Relaxed structures: Hf3As2S3

In Hf3As2S3, one As atom in 6 was replaced by Si, P or Ge. All runs used one cell of 24 atoms, in which the atoms and the lattice relaxed.

Si substituting for As in Hf3As2S3 (P-62m), 1 in 6, relaxed in PBE (VASP):
{"group": "R3", "cell": {"a": 12.422, "c": 11.021}, "sites": [["As", "3a", 0, 0, 0.0009], ["As", "3a", 0, 0, 0.666], ["As", "9b", 0.0013, 0.6678, 0.6668], ["Hf", "9b", 0.2007, 0.1313, 0.168], ["Hf", "9b", 0.2008, 0.7357, 0.5001], ["Hf", "9b", 0.201, 0.1323, 0.4991], ["S", "9b", 0.0837, 0.2488, 0.8345], ["S", "9b", 0.0837, 0.2486, 0.4953], ["S", "9b", 0.0846, 0.2486, 0.1693], ["Si", "3a", 0, 0, 0.3336]]}

P substituting for As in Hf3As2S3 (P-62m), 1 in 6, relaxed in PBE (VASP):
{"group": "R3", "cell": {"a": 12.403, "c": 11.012}, "sites": [["As", "3a", 0, 0, 0.0006], ["As", "3a", 0, 0, 0.6662], ["As", "9b", 0.0003, 0.666, 0.3333], ["Hf", "9b", 0.1983, 0.1306, 0.4968], ["Hf", "9b", 0.1985, 0.1295, 0.1698], ["Hf", "9b", 0.2011, 0.1318, 0.8335], ["P", "3a", 0, 0, 0.3332], ["S", "9b", 0.0829, 0.5019, 0.8346], ["S", "9b", 0.0834, 0.5017, 0.4998], ["S", "9b", 0.0837, 0.2495, 0.4986]]}

Ge substituting for As in Hf3As2S3 (P-62m), 1 in 6, relaxed in PBE (VASP):
{"group": "R3", "cell": {"a": 12.429, "c": 11.061}, "sites": [["As", "3a", 0, 0, 0.0004], ["As", "3a", 0, 0, 0.6662], ["As", "9b", 0.0005, 0.6669, 0.6667], ["Ge", "3a", 0, 0, 0.3336], ["Hf", "9b", 0.2002, 0.7361, 0.1678], ["Hf", "9b", 0.2007, 0.7357, 0.5], ["Hf", "9b", 0.2008, 0.7361, 0.8325], ["S", "9b", 0.0835, 0.2485, 0.8341], ["S", "9b", 0.0839, 0.248, 0.1687], ["S", "9b", 0.084, 0.2485, 0.4969]]}
